Relaxed crystal structures

PtO2 (P63mc), relaxed in optB86b-vdW:
{"group": "P6_3mc", "cell": {"a": 3.141, "c": 8.417}, "sites": [["Pt", "2b", "1/3", "2/3", 0], ["O", "2a", 0, 0, 0.1119], ["O", "2b", "1/3", "2/3", 0.3883]]}

LiSnN (P63mc), relaxed in optB86b-vdW:
{"group": "P6_3mc", "cell": {"a": 3.246, "c": 10.197}, "sites": [["Li", "2a", 0, 0, 0.093], ["N", "2b", "1/3", "2/3", -0.0158], ["Sn", "2b", "1/3", "2/3", 0.3674]]}

PdO2 (P63mc), relaxed in optB86b-vdW:
{"group": "P6_3mc", "cell": {"a": 3.073, "c": 8.51}, "sites": [["Pd", "2b", "1/3", "2/3", 0], ["O", "2a", 0, 0, 0.1145], ["O", "2b", "1/3", "2/3", 0.3856]]}

RhOF (P63mc), relaxed in optB86b-vdW:
{"group": "P6_3mc", "cell": {"a": 3.036, "c": 9.07}, "sites": [["Rh", "2b", "1/3", "2/3", 0], ["O", "2a", 0, 0, 0.1047], ["F", "2b", "1/3", "2/3", 0.3658]]}

HgP2 (P63mc), relaxed in optB86b-vdW:
{"group": "P6_3mc", "cell": {"a": 3.281, "c": 14.808}, "sites": [["P", "2a", 0, 0, 0], ["P", "2b", "1/3", "2/3", 0.0842], ["Hg", "2b", "1/3", "2/3", 0.7877]]}

TlOF (P63mc), relaxed in optB86b-vdW:
{"group": "P6_3mc", "cell": {"a": 3.6, "c": 7.929}, "sites": [["Tl", "2b", "1/3", "2/3", 0], ["O", "2a", 0, 0, 0.0809], ["F", "2b", "1/3", "2/3", 0.3325]]}

PtS2 (P63mc), relaxed in optB86b-vdW:
{"group": "P6_3mc", "cell": {"a": 3.562, "c": 10.52}, "sites": [["Pt", "2b", "1/3", "2/3", 0], ["S", "2a", 0, 0, 0.1178], ["S", "2b", "1/3", "2/3", 0.3827]]}
